Relaxed structures from a DFT study of C2H6 adsorbed on fluorinated monoclinic HfO2(001), with 7.6 bridging F per nm²

They can include metastable forms and reference structures, such as a clean host or a free molecule. Learned potentials proposed many of the starting structures, and made any amorphous part.

A slab (C2F16H6Hf32O56), relaxed in r2SCAN+rVV10 with the first 28 atoms held:
112
Lattice="10.179 0 0 0 10.3684 0 0 0 31" pbc="T T F"
F 4.031 1.17 5
F 9.121 1.17 5
F 4.032 6.354 5
F 9.121 6.354 5
O 4.256 3.743 5.235
O 9.346 3.743 5.235
O 4.256 8.927 5.235
O 9.346 8.927 5.235
F 1.398 0.967 5.609
F 6.487 0.967 5.609
F 1.398 6.151 5.609
F 6.488 6.151 5.609
Hf 3.034 4.912 6.149
Hf 8.123 4.912 6.149
Hf 3.034 10.096 6.149
Hf 8.123 10.096 6.149
Hf 0.001 2.387 6.374
Hf 5.09 2.387 6.374
Hf 0.001 7.572 6.374
Hf 5.09 7.572 6.374
O 1.676 3.53 6.748
O 6.765 3.53 6.748
O 1.676 8.714 6.748
O 6.765 8.714 6.748
O 3.606 1.24 7.465
O 8.695 1.24 7.466
O 3.606 6.424 7.466
O 8.695 6.424 7.465
O 4.036 3.889 7.773
O 9.128 3.889 7.771
O 4.037 9.073 7.77
O 9.126 9.073 7.77
O 0.853 1.598 8.262
O 5.943 1.596 8.261
O 0.854 6.781 8.264
O 5.942 6.781 8.263
Hf 2.458 2.776 8.668
Hf 7.55 2.774 8.664
Hf 2.461 7.958 8.666
Hf 7.549 7.957 8.664
Hf 4.707 0.227 9.112
Hf 9.796 0.227 9.112
Hf 4.707 5.411 9.114
Hf 9.802 5.409 9.115
O 6.36 4.218 9.449
O 1.273 4.217 9.459
O 1.269 9.401 9.45
O 6.356 9.398 9.452
O 3.139 1.326 10.055
O 8.229 1.325 10.054
O 3.139 6.509 10.06
O 8.232 6.509 10.055
O 8.709 3.846 10.345
O 3.616 9.029 10.346
O 8.703 9.031 10.343
O 3.618 3.849 10.356
O 0.398 0.956 10.95
O 5.485 0.955 10.948
O 0.398 6.136 10.957
O 5.487 6.137 10.953
Hf 2.059 4.95 11.304
Hf 7.14 4.942 11.286
Hf 2.053 10.13 11.286
Hf 7.137 10.129 11.286
Hf 4.295 2.402 11.739
Hf 9.39 2.403 11.735
Hf 4.291 7.58 11.741
Hf 9.379 7.583 11.731
O 0.831 3.563 12.132
O 5.921 3.552 12.117
O 0.815 8.753 12.121
O 5.906 8.753 12.133
O 2.711 1.29 12.64
O 7.809 1.282 12.636
O 7.792 6.467 12.638
O 2.714 6.475 12.653
O 8.254 3.933 12.926
O 3.155 9.123 12.924
O 8.246 9.117 12.926
O 3.169 3.949 12.955
O 5.079 1.634 13.648
O 10.16 1.659 13.662
O 5.061 6.843 13.664
O 10.142 6.849 13.652
Hf 1.669 2.781 14.023
Hf 6.76 2.767 14.009
Hf 1.651 7.966 14.008
Hf 6.752 7.968 14.016
Hf 3.715 0.266 14.258
Hf 8.807 0.269 14.258
Hf 3.713 5.467 14.322
Hf 8.799 5.454 14.258
F 5.353 4.156 14.736
F 0.268 4.223 14.765
F 0.273 9.407 14.772
F 5.359 9.395 14.781
O 2.499 1.435 15.184
O 7.59 1.435 15.185
O 2.422 6.613 15.184
O 7.581 6.626 15.184
F 2.702 3.993 15.421
F 7.8 4.007 15.392
F 2.723 9.178 15.391
F 7.811 9.187 15.394
H 5.269 6.165 16.072
H 3.931 5.391 17.022
C 4.84 5.996 17.07
H 3.81 7.891 17.234
H 5.603 5.395 17.568
C 4.585 7.329 17.755
H 5.493 7.934 17.779
H 4.257 7.177 18.784

A slab (C2F16H6Hf32O56), relaxed in r2SCAN+rVV10 with the first 28 atoms held:
112
Lattice="10.179 0 0 0 10.3684 0 0 0 31" pbc="T T F"
F 4.031 1.17 5
F 9.121 1.17 5
F 4.032 6.354 5
F 9.121 6.354 5
O 4.256 3.743 5.235
O 9.346 3.743 5.235
O 4.256 8.927 5.235
O 9.346 8.927 5.235
F 1.398 0.967 5.609
F 6.487 0.967 5.609
F 1.398 6.151 5.609
F 6.488 6.151 5.609
Hf 3.034 4.912 6.149
Hf 8.123 4.912 6.149
Hf 3.034 10.096 6.149
Hf 8.123 10.096 6.149
Hf 0.001 2.387 6.374
Hf 5.09 2.387 6.374
Hf 0.001 7.572 6.374
Hf 5.09 7.572 6.374
O 1.676 3.53 6.748
O 6.765 3.53 6.748
O 1.676 8.714 6.748
O 6.765 8.714 6.748
O 3.606 1.24 7.465
O 8.695 1.24 7.466
O 3.606 6.424 7.466
O 8.695 6.424 7.465
O 4.036 3.889 7.774
O 9.128 3.889 7.771
O 4.037 9.073 7.77
O 9.126 9.073 7.77
O 0.853 1.598 8.262
O 5.943 1.596 8.261
O 0.854 6.781 8.264
O 5.942 6.781 8.263
Hf 2.457 2.776 8.668
Hf 7.549 2.774 8.664
Hf 2.46 7.958 8.666
Hf 7.549 7.957 8.664
Hf 4.707 0.227 9.112
Hf 9.796 0.227 9.112
Hf 4.707 5.411 9.115
Hf 9.802 5.409 9.115
O 6.36 4.218 9.448
O 1.272 4.217 9.459
O 1.269 9.401 9.45
O 6.356 9.398 9.452
O 3.139 1.326 10.055
O 8.229 1.325 10.054
O 3.139 6.509 10.06
O 8.232 6.509 10.055
O 8.709 3.846 10.345
O 3.616 9.029 10.346
O 8.703 9.032 10.344
O 3.618 3.849 10.356
O 0.398 0.957 10.949
O 5.485 0.954 10.948
O 0.398 6.136 10.957
O 5.486 6.137 10.954
Hf 7.14 4.942 11.286
Hf 2.059 4.95 11.304
Hf 2.052 10.131 11.286
Hf 7.137 10.129 11.286
Hf 4.295 2.402 11.738
Hf 9.39 2.403 11.735
Hf 4.291 7.58 11.741
Hf 9.379 7.583 11.731
O 0.831 3.564 12.133
O 5.922 3.551 12.116
O 0.814 8.754 12.121
O 5.906 8.752 12.133
O 2.71 1.29 12.64
O 7.809 1.282 12.636
O 7.792 6.468 12.639
O 2.713 6.475 12.653
O 8.254 3.934 12.926
O 3.155 9.123 12.924
O 8.246 9.117 12.927
O 3.169 3.949 12.955
O 5.079 1.634 13.647
O 10.16 1.659 13.663
O 5.061 6.844 13.666
O 10.141 6.849 13.652
Hf 1.669 2.783 14.023
Hf 6.76 2.766 14.008
Hf 1.65 7.968 14.008
Hf 6.751 7.968 14.017
Hf 3.714 0.268 14.257
Hf 8.806 0.269 14.258
Hf 3.711 5.468 14.322
Hf 8.798 5.455 14.258
F 5.351 4.154 14.731
F 0.268 4.224 14.767
F 0.272 9.407 14.773
F 5.358 9.397 14.779
O 2.501 1.438 15.184
O 7.59 1.435 15.185
O 2.423 6.616 15.184
O 7.581 6.626 15.184
F 2.703 3.996 15.422
F 7.798 4.007 15.391
F 2.72 9.183 15.391
F 7.81 9.188 15.395
H 5.297 6.098 16.078
H 3.897 5.47 17.048
C 4.845 6.015 17.076
H 3.934 7.977 17.131
H 5.559 5.394 17.619
C 4.674 7.398 17.683
H 5.619 7.945 17.673
H 4.341 7.328 18.719

A slab (C2F16H6Hf32O56), relaxed in r2SCAN+rVV10 with the first 28 atoms held:
112
Lattice="10.179 0 0 0 10.3684 0 0 0 31" pbc="T T F"
F 4.031 1.17 5
F 9.121 1.17 5
F 4.032 6.354 5
F 9.121 6.354 5
O 4.256 3.743 5.235
O 9.346 3.743 5.235
O 4.256 8.927 5.235
O 9.346 8.927 5.235
F 1.398 0.967 5.609
F 6.487 0.967 5.609
F 1.398 6.151 5.609
F 6.488 6.151 5.609
Hf 3.034 4.912 6.149
Hf 8.123 4.912 6.149
Hf 3.034 10.096 6.149
Hf 8.123 10.096 6.149
Hf 0.001 2.387 6.374
Hf 5.09 2.387 6.374
Hf 0.001 7.572 6.374
Hf 5.09 7.572 6.374
O 1.676 3.53 6.748
O 6.765 3.53 6.748
O 1.676 8.714 6.748
O 6.765 8.714 6.748
O 3.606 1.24 7.465
O 8.695 1.24 7.466
O 3.606 6.424 7.466
O 8.695 6.424 7.465
O 4.036 3.889 7.774
O 9.128 3.889 7.771
O 4.037 9.073 7.77
O 9.126 9.073 7.77
O 0.853 1.598 8.262
O 5.943 1.596 8.261
O 0.854 6.781 8.264
O 5.942 6.781 8.263
Hf 2.458 2.776 8.668
Hf 7.549 2.774 8.664
Hf 2.461 7.958 8.666
Hf 7.549 7.957 8.664
Hf 4.707 0.227 9.112
Hf 9.796 0.227 9.112
Hf 4.707 5.411 9.115
Hf 9.802 5.409 9.115
O 6.36 4.218 9.449
O 1.272 4.217 9.459
O 1.269 9.401 9.45
O 6.356 9.398 9.452
O 3.139 1.326 10.055
O 8.229 1.325 10.054
O 3.139 6.509 10.06
O 8.232 6.509 10.055
O 8.709 3.846 10.345
O 3.616 9.029 10.346
O 8.703 9.031 10.344
O 3.618 3.849 10.356
O 0.398 0.956 10.95
O 5.485 0.954 10.948
O 0.398 6.136 10.957
O 5.486 6.137 10.954
Hf 2.059 4.95 11.304
Hf 7.14 4.942 11.286
Hf 2.052 10.13 11.286
Hf 7.137 10.128 11.286
Hf 4.295 2.401 11.739
Hf 9.39 2.403 11.735
Hf 4.291 7.58 11.741
Hf 9.379 7.583 11.732
O 0.831 3.564 12.132
O 5.922 3.551 12.116
O 0.814 8.754 12.121
O 5.906 8.752 12.133
O 2.71 1.29 12.64
O 7.809 1.282 12.636
O 7.792 6.467 12.639
O 2.713 6.474 12.653
O 8.254 3.933 12.926
O 3.155 9.123 12.924
O 8.246 9.117 12.927
O 3.169 3.948 12.955
O 5.079 1.634 13.647
O 10.16 1.659 13.663
O 5.061 6.843 13.666
O 10.141 6.849 13.653
Hf 1.669 2.782 14.023
Hf 6.76 2.766 14.008
Hf 1.651 7.967 14.009
Hf 6.751 7.968 14.017
Hf 3.715 0.267 14.258
Hf 8.806 0.269 14.258
Hf 3.712 5.467 14.322
Hf 8.798 5.454 14.258
F 5.352 4.155 14.733
F 0.268 4.223 14.766
F 0.272 9.406 14.773
F 5.358 9.395 14.78
O 2.5 1.436 15.184
O 7.59 1.435 15.185
O 2.423 6.615 15.185
O 7.58 6.626 15.184
F 2.702 3.995 15.422
F 7.799 4.006 15.392
F 2.721 9.181 15.391
F 7.81 9.187 15.395
H 5.286 6.119 16.084
H 3.905 5.43 17.04
C 4.837 6.001 17.081
H 3.875 7.936 17.177
H 5.568 5.387 17.61
C 4.627 7.364 17.719
H 5.557 7.936 17.729
H 4.29 7.26 18.751
